Relaxed surfaces of Cs3Hf12N16 (P-6)

Miller indices refer to the conventional cell with roughly a = 6.4 Å, c = 12.8 Å. A slab's termination, or an adsorbate's site, needn't be the most stable one. Unless it was free, the lattice is the bulk crystal's, which may come from another functional.

A (10-10) slab (6 Cs, 24 Hf and 32 N atoms, net moment 1 μB), relaxed in r2SCAN+rVV10 with the first 31 atoms held:
62
Lattice="6.4225 0 0 0 12.7343 0 0 0 28.4832" pbc="T T F"
N 1.61 5.014 11.899
N 4.812 5.014 11.899
N 1.61 7.721 11.899
N 4.812 7.721 11.899
Cs 2.117 0 12.69
Hf 0 3.542 12.828
Hf 3.213 3.546 12.826
Hf 0 9.192 12.828
Hf 3.213 9.188 12.826
N 4.811 2.624 13.742
N 4.811 10.11 13.742
N 1.597 2.624 13.767
Hf 1.604 6.367 13.752
Hf 4.821 6.367 13.755
N 1.597 10.11 13.767
Cs 5.484 0 14.731
N 0 5.014 14.688
N 3.211 5.016 14.682
N 0 7.721 14.688
N 3.211 7.719 14.682
Hf 1.602 3.546 15.609
Hf 4.818 3.546 15.612
Hf 1.602 9.188 15.609
Hf 4.818 9.188 15.612
N 0 2.595 16.536
N 3.226 2.624 16.538
Hf 0 6.367 16.536
Hf 3.209 6.367 16.54
N 0 10.139 16.536
N 3.226 10.11 16.538
Cs 2.033 0 16.626
Hf 1.608 6.367 8.467
Hf 4.823 6.367 8.461
N 0.006 4.996 9.037
N 3.216 4.996 9.039
N 0.006 7.739 9.037
N 3.216 7.738 9.039
Hf 1.613 3.764 10.166
Hf 4.818 3.803 10.167
Hf 4.818 8.931 10.167
Hf 1.613 8.971 10.166
Cs 5.093 0 10.582
N 0 2.698 10.863
N 3.227 2.685 10.863
N 0 10.036 10.863
N 3.227 10.049 10.863
Hf 0.007 6.367 11.028
Hf 3.209 6.367 11.025
N 4.821 5.026 17.204
N 4.821 7.708 17.204
N 1.603 5.005 17.27
N 1.603 7.729 17.27
Hf 0.032 3.53 18.369
Hf 3.198 3.524 18.377
Hf 0.032 9.205 18.369
Hf 3.198 9.21 18.377
Cs 5.279 0 18.541
N 1.612 2.6 19.178
N 1.612 10.135 19.178
N 4.826 2.893 19.327
N 4.826 9.841 19.327
Cs 2.087 0 20.77

A (11-20) slab (12 Cs, 48 Hf and 64 N atoms, net moment 8 μB), relaxed in r2SCAN+rVV10 with the first 45 atoms held:
124
Lattice="11.1242 0 0 0 12.7343 0 0 0 29.465" pbc="T T F"
N 0 2.595 12.58
N 5.56 2.624 12.594
Hf 3.708 3.542 12.58
Hf 9.273 3.546 12.582
N 1.849 5.014 12.58
N 7.416 5.016 12.58
Hf 0 6.367 12.58
Hf 5.559 6.367 12.578
N 1.849 7.721 12.58
N 7.416 7.719 12.58
Hf 3.708 9.192 12.58
Hf 9.273 9.188 12.582
N 0 10.139 12.58
N 5.56 10.11 12.594
N 2.769 2.624 14.177
N 8.357 2.624 14.18
Hf 0.927 3.546 14.182
Hf 6.486 3.546 14.187
N 4.638 5.014 14.19
N 10.2 5.014 14.181
Hf 2.784 6.367 14.184
Hf 8.343 6.367 14.189
N 4.638 7.721 14.19
N 10.2 7.721 14.181
Hf 0.927 9.188 14.182
Hf 6.486 9.188 14.187
N 2.769 10.11 14.177
N 8.357 10.11 14.18
Cs 11.034 0 14.613
Cs 3.847 0 14.697
Cs 7.367 0 14.852
N 5.562 2.595 15.791
N 11.122 2.624 15.806
Hf 3.711 3.546 15.793
Hf 9.27 3.542 15.791
N 1.854 5.016 15.791
N 7.411 5.014 15.791
Hf 5.562 6.367 15.791
Hf 11.121 6.367 15.789
N 1.854 7.719 15.791
N 7.411 7.721 15.791
Hf 3.711 9.188 15.793
Hf 9.27 9.192 15.791
N 5.562 10.139 15.791
N 11.122 10.11 15.806
Cs 0.603 0 7.916
N 10.916 2.581 9.328
N 5.414 2.805 9.264
N 5.414 9.929 9.264
N 10.916 10.153 9.328
Hf 0.406 6.367 9.416
Hf 6.004 6.367 9.401
Hf 3.686 3.725 9.497
Hf 9.227 3.663 9.498
Hf 3.686 9.01 9.497
Hf 9.227 9.071 9.498
N 1.871 5.01 9.621
N 7.479 5.024 9.622
N 1.871 7.724 9.621
N 7.479 7.711 9.622
Cs 5.382 0 10.395
Hf 0.854 3.437 10.824
Hf 0.854 9.297 10.824
N 2.818 2.621 10.892
N 8.35 2.646 10.92
Hf 6.424 3.496 10.858
N 4.622 5.008 10.928
N 10.203 4.984 10.874
N 4.622 7.726 10.928
N 10.203 7.75 10.874
Hf 6.424 9.238 10.858
N 2.818 10.114 10.892
N 8.35 10.088 10.92
Hf 8.401 6.367 11.045
Cs 9.485 0 11.051
Hf 2.814 6.367 11.052
Cs 1.908 0 11.728
Hf 6.48 3.538 17.345
N 4.675 5.033 17.312
N 10.235 5.031 17.322
N 4.675 7.701 17.312
N 10.235 7.703 17.322
Hf 6.48 9.197 17.345
N 2.783 2.632 17.403
N 8.322 2.644 17.396
Hf 0.924 3.518 17.352
Hf 2.914 6.367 17.392
Hf 8.493 6.367 17.396
Hf 0.924 9.216 17.352
N 2.783 10.102 17.403
N 8.322 10.09 17.396
Cs 5.498 0 17.953
Cs 9.466 0 17.999
Cs 1.792 0 18.732
N 5.561 2.631 19.046
N 11.114 2.572 19.034
Hf 0.03 6.367 18.988
Hf 5.579 6.367 18.993
N 5.561 10.104 19.046
N 11.114 10.163 19.034
N 1.845 4.978 19.107
N 7.41 4.993 19.101
N 7.41 7.741 19.101
N 1.845 7.756 19.107
Hf 3.626 3.436 19.158
Hf 9.184 3.447 19.159
Hf 3.626 9.298 19.158
Hf 9.184 9.287 19.159
Hf 0.875 3.624 20.442
N 4.681 4.986 20.371
N 10.256 4.979 20.361
Hf 3.17 6.367 20.45
Hf 8.745 6.367 20.448
N 4.681 7.748 20.371
N 10.256 7.756 20.361
Hf 0.875 9.111 20.442
Hf 6.443 3.663 20.453
Hf 6.443 9.072 20.453
N 2.584 2.571 20.651
N 8.157 2.628 20.676
N 8.157 10.106 20.676
N 2.584 10.164 20.651
Cs 3.802 0 21.792
Cs 9.015 0 21.791

A (20-21) slab (12 Cs, 48 Hf and 64 N atoms, net moment 3.6 μB), relaxed in r2SCAN+rVV10 with the first 48 atoms held:
124
Lattice="6.4225 0 0 3.2113 26.0689 0 0 0 27.2535" pbc="T T F"
N 1.61 3.514 11.828
N 4.812 3.514 11.828
N 3.211 16.547 11.835
N 6.423 16.55 11.831
N 3.211 8.719 12.018
N 6.437 8.69 12.014
N 4.808 21.723 12.023
N 8.023 21.728 11.999
Hf 3.213 1.883 12.42
Hf 6.423 1.878 12.422
N 1.61 6.159 12.405
N 4.812 6.159 12.405
Hf 4.814 14.917 12.422
Hf 8.029 14.916 12.426
N 3.211 19.192 12.413
N 6.423 19.191 12.407
Cs 5.244 11.235 12.659
N 1.597 0.781 13.143
N 4.811 0.786 13.118
N 3.211 13.79 13.126
N 6.437 13.817 13.134
Cs 8.695 24.081 13.525
Hf 3.213 7.395 13.624
Hf 6.423 7.398 13.627
Hf 4.814 20.429 13.626
Hf 8.029 20.428 13.629
Hf 1.604 4.441 13.927
Hf 4.821 4.44 13.93
Hf 3.211 17.475 13.93
Hf 6.421 17.474 13.934
Cs 2.117 10.888 14.248
N 3.211 2.922 14.548
N 4.812 15.955 14.545
N 8.033 15.955 14.545
N 6.422 2.919 14.552
N 1.597 8.095 14.74
N 4.811 8.1 14.716
N 6.437 21.132 14.731
N 3.211 21.16 14.735
Hf 1.602 1.289 15.139
Hf 4.818 1.288 15.143
N 3.211 5.563 15.124
N 6.422 5.564 15.13
Hf 3.213 14.324 15.137
Hf 6.423 14.319 15.139
N 4.812 18.6 15.122
N 8.033 18.6 15.122
Cs 5.244 23.676 15.376
Hf 6.375 8.645 8.325
Hf 8.028 21.652 8.31
Cs 6.108 12.295 8.686
Hf 1.626 5.646 8.79
Hf 4.783 5.644 8.787
Hf 3.233 18.672 8.791
Hf 6.391 18.683 8.792
N 3.202 4.156 8.995
N 4.811 17.175 8.991
N 6.421 4.216 9.068
N 8.024 17.237 9.069
N 1.436 9.412 9.237
Cs 8.111 25.174 9.161
N 4.949 9.475 9.309
N 3.067 22.441 9.254
N 6.572 22.443 9.256
N 6.402 6.918 9.568
N 8.025 19.928 9.573
N 3.21 6.745 9.754
N 4.813 19.76 9.753
Hf 1.608 2.746 9.866
Hf 4.817 2.779 9.877
Hf 3.207 15.789 9.869
Hf 6.419 15.818 9.88
N 3.217 1.537 10.302
N 6.419 1.538 10.293
Cs 2.848 11.709 10.257
N 4.813 14.552 10.295
N 8.014 14.565 10.271
Hf 1.627 8.159 10.848
Hf 3.232 21.185 10.846
Cs 4.933 24.665 10.806
Hf 4.783 8.142 10.854
Hf 6.398 21.194 10.854
Hf 3.205 5.133 11.31
Hf 6.424 5.12 11.315
Hf 4.814 18.17 11.312
Hf 8.028 18.157 11.315
N 8.026 13.254 15.842
N 3.22 0.237 15.888
N 6.422 0.205 15.913
N 4.813 13.248 15.858
Hf 4.892 6.924 16.44
Hf 3.142 19.95 16.427
Hf 1.541 6.982 16.471
Hf 6.491 19.981 16.456
Hf 3.213 3.832 16.642
Hf 4.815 16.821 16.658
Hf 6.426 3.947 16.803
Hf 8.027 16.944 16.813
N 4.85 2.509 17.041
Cs 5.015 10.404 16.993
N 1.58 2.494 17.072
N 3.18 15.504 17.064
N 6.45 15.509 17.067
N 6.409 7.75 17.372
N 8.039 20.736 17.374
N 1.766 5.099 17.742
N 4.671 5.09 17.739
N 3.227 7.535 17.674
N 3.361 18.101 17.735
N 6.263 18.113 17.735
N 4.8 20.556 17.653
Hf 3.197 0.832 17.849
Hf 8.027 13.767 17.83
Hf 6.419 0.829 17.893
Hf 4.814 13.753 17.877
Cs 9.088 23.321 18.106
N 3.198 12.847 18.594
N 6.434 12.842 18.59
N 4.827 26.04 18.727
N 4.782 0.077 18.812
Hf 3.222 5.952 18.768
Hf 4.808 18.974 18.754
Cs 1.659 10.436 19.37
Cs 6.315 24.927 20.807

A (10-12) slab (9 Cs, 36 Hf and 48 N atoms, net moment 6.9 μB), relaxed in r2SCAN+rVV10 with the first 33 atoms held:
93
Lattice="6.4225 0 0 0 16.9089 0 0 0 28.942" pbc="T T F"
Hf 0 2.044 12.379
Hf 3.213 2.042 12.374
N 0 16.621 12.811
N 3.211 16.623 12.806
N 1.6 9.746 12.935
Hf 0.002 11.043 12.851
Hf 3.211 11.038 12.851
N 4.808 9.729 12.953
N 1.601 12.758 13.119
N 4.821 12.758 13.119
Hf 0 14.386 13.313
Hf 3.209 14.383 13.315
Cs 5.244 5.872 13.381
N 1.597 2.118 13.69
N 4.811 2.134 13.671
Hf 1.602 0.211 14.47
Hf 4.818 0.209 14.473
Cs 2.117 4.803 14.605
Hf 4.814 9.212 14.948
N 1.601 14.797 14.899
N 4.821 14.797 14.9
N 0.015 7.906 15.041
N 3.211 7.886 15.02
Hf 1.607 9.21 14.95
N 0 10.928 15.216
N 3.211 10.923 15.219
Hf 1.609 12.556 15.407
Hf 4.815 12.558 15.405
N 0 0.317 15.794
N 3.226 0.295 15.777
Cs 5.484 3.46 16.142
Hf 0.002 15.292 16.563
Hf 3.211 15.293 16.568
Cs 3.204 11.143 7.818
Hf 3.165 4.93 7.887
N 3.19 3.017 8.637
N 1.619 13.511 8.728
N 4.799 13.51 8.728
N 6.409 2.858 8.773
Hf 3.21 14.829 8.907
Hf 6.42 14.782 8.861
N 1.626 16.437 8.88
N 4.788 16.437 8.879
N 1.72 5.508 9.005
N 4.604 5.507 9.011
Cs 6.298 7.659 9.114
Hf 6.416 1.047 9.308
Hf 3.203 1.069 9.252
Hf 1.545 3.788 10.117
Hf 4.854 3.779 10.086
Hf 1.598 12.815 10.744
Hf 4.822 12.814 10.744
N 1.608 1.421 10.787
N 4.801 1.42 10.783
N 3.21 11.56 10.802
N 6.422 11.574 10.836
N 3.21 14.569 10.992
N 6.421 14.625 10.954
Cs 2.866 7.473 11.276
Hf 1.642 16.205 11.325
Hf 4.775 16.204 11.325
N 3.21 3.885 11.47
N 6.414 3.93 11.497
N 3.206 12.964 16.907
Hf 3.207 7.325 16.992
Hf 0.001 7.362 17.01
N 0.006 12.97 17.027
N 1.583 6.049 17.223
N 4.821 6.075 17.202
N 1.612 9.087 17.292
N 4.806 9.099 17.285
Hf 3.213 10.799 17.388
Hf 6.415 10.855 17.517
N 1.61 15.388 17.843
N 4.812 15.367 17.838
Cs 1.771 1.486 18.182
Hf 1.547 13.563 18.795
Hf 4.871 13.555 18.792
N 1.653 11.129 19.034
N 4.76 11.128 19.029
Hf 1.627 5.51 19.209
Hf 4.8 5.598 19.215
N 3.21 7.467 19.354
N 6.41 7.618 19.443
Hf 1.653 8.836 19.373
Hf 4.758 8.853 19.378
N 3.251 4.379 19.479
N 6.394 4.433 19.502
N 6.421 13.747 19.973
N 3.208 13.366 20.117
Hf 3.196 11.431 20.342
Cs 4.918 2.104 20.435
Cs 6.381 12.5 22.339

A (11-21) slab (12 Cs, 48 Hf and 64 N atoms, net moment 12 μB), relaxed in r2SCAN+rVV10 with the first 50 atoms held:
124
Lattice="11.1242 0 0 5.5621 13.133 0 0 0 29.1104" pbc="T T F"
Hf 5.562 5.389 12.226
Hf 11.121 5.389 12.224
N 7.411 6.701 12.557
N 12.978 6.699 12.557
Cs 11.034 11.851 12.64
Cs 14.971 11.83 12.722
N 2.795 1.368 12.862
N 8.331 1.369 12.859
Hf 3.711 8.123 12.918
Hf 9.27 8.128 12.917
Cs 7.367 11.792 12.873
Hf 6.49 2.262 13.09
Hf 12.048 2.26 13.094
N 5.562 9.046 13.148
N 11.122 9.015 13.155
N 4.638 3.685 13.448
N 10.2 3.683 13.456
Hf 2.781 4.995 13.787
Hf 8.346 4.997 13.781
N 4.638 6.309 14.11
N 10.2 6.307 14.118
N 11.124 0.946 14.418
N 5.56 0.97 14.439
Hf 6.49 7.732 14.47
Hf 12.048 7.731 14.474
Hf 3.708 1.864 14.649
Hf 9.273 1.868 14.652
N 8.331 8.628 14.69
N 13.919 8.627 14.693
N 1.849 3.291 15.009
N 7.416 3.293 15.009
Hf 5.559 4.604 15.338
Hf 11.124 4.603 15.34
N 7.416 5.914 15.67
N 12.973 5.916 15.671
Cs 9.409 11.045 15.836
Cs 5.472 11.065 15.754
N 2.769 0.583 15.973
N 8.357 0.583 15.976
Hf 3.708 7.343 16.031
Hf 9.273 7.338 16.032
Cs 12.929 11.007 15.987
Hf 0.927 1.476 16.204
Hf 6.486 1.475 16.208
N 5.56 8.23 16.269
N 11.124 8.261 16.262
N 4.638 2.897 16.57
N 10.2 2.9 16.561
Hf 2.784 4.211 16.895
Hf 8.343 4.21 16.9
N 5.326 2.547 8.206
N 10.958 2.642 8.193
Hf 9.232 3.505 8.606
Hf 3.671 3.572 8.614
Cs 9.668 13.013 8.623
Cs 5.68 12.838 8.925
N 7.441 4.776 9.061
N 13.005 4.807 9.071
Hf 5.985 6.158 9.161
Hf 11.53 6.167 9.167
Cs 13.082 12.338 9.556
N 8.358 2.107 9.704
N 2.778 2.165 9.7
N 7.449 7.44 9.688
N 13.006 7.43 9.689
Hf 6.408 2.963 9.836
Hf 11.98 3.029 9.865
Hf 9.256 8.749 9.901
Hf 14.81 8.711 9.893
N 5.345 9.839 9.981
N 10.957 9.826 9.958
N 4.63 4.461 10.291
N 10.175 4.462 10.293
Hf 8.378 5.756 10.749
Hf 2.821 5.763 10.755
N 4.635 7.145 10.942
N 10.194 7.141 10.925
Hf 11.989 8.63 11.243
Hf 6.417 8.658 11.241
N 5.55 1.698 11.301
N 11.111 1.721 11.32
N 8.377 9.434 11.525
N 13.904 9.432 11.504
Hf 3.709 2.587 11.553
Hf 9.268 2.589 11.551
N 1.841 4.075 11.971
N 7.403 4.071 11.975
N 10.182 5.523 17.143
N 4.623 5.516 17.153
N 5.571 0.13 17.585
N 11.146 0.175 17.602
Hf 6.487 7.016 17.567
Hf 12.053 7.01 17.559
N 8.339 7.884 17.817
N 13.891 7.861 17.804
Hf 3.636 0.947 17.883
Hf 9.203 0.93 17.881
N 7.411 2.446 18.187
N 1.852 2.454 18.201
Hf 5.608 3.832 18.37
Hf 11.164 3.838 18.381
N 7.411 5.124 18.835
N 12.962 5.122 18.837
Hf 0.904 0.844 19.222
Hf 6.459 0.855 19.209
Cs 10.637 10.341 19.195
N 8.174 12.92 19.184
N 13.699 12.9 19.157
Hf 3.634 6.569 19.26
Hf 9.191 6.61 19.276
N 4.671 2.156 19.422
N 10.235 2.159 19.438
N 5.564 7.444 19.421
N 11.135 7.464 19.399
Hf 3.197 3.423 19.947
Hf 8.765 3.435 19.957
N 4.667 4.784 20.054
N 10.232 4.806 20.063
Cs 14.382 9.989 20.052
Cs 7.167 9.793 20.224
Hf 6.447 6.05 20.515
Hf 12.012 6.102 20.519
N 8.128 7.013 20.915
N 13.737 6.963 20.922
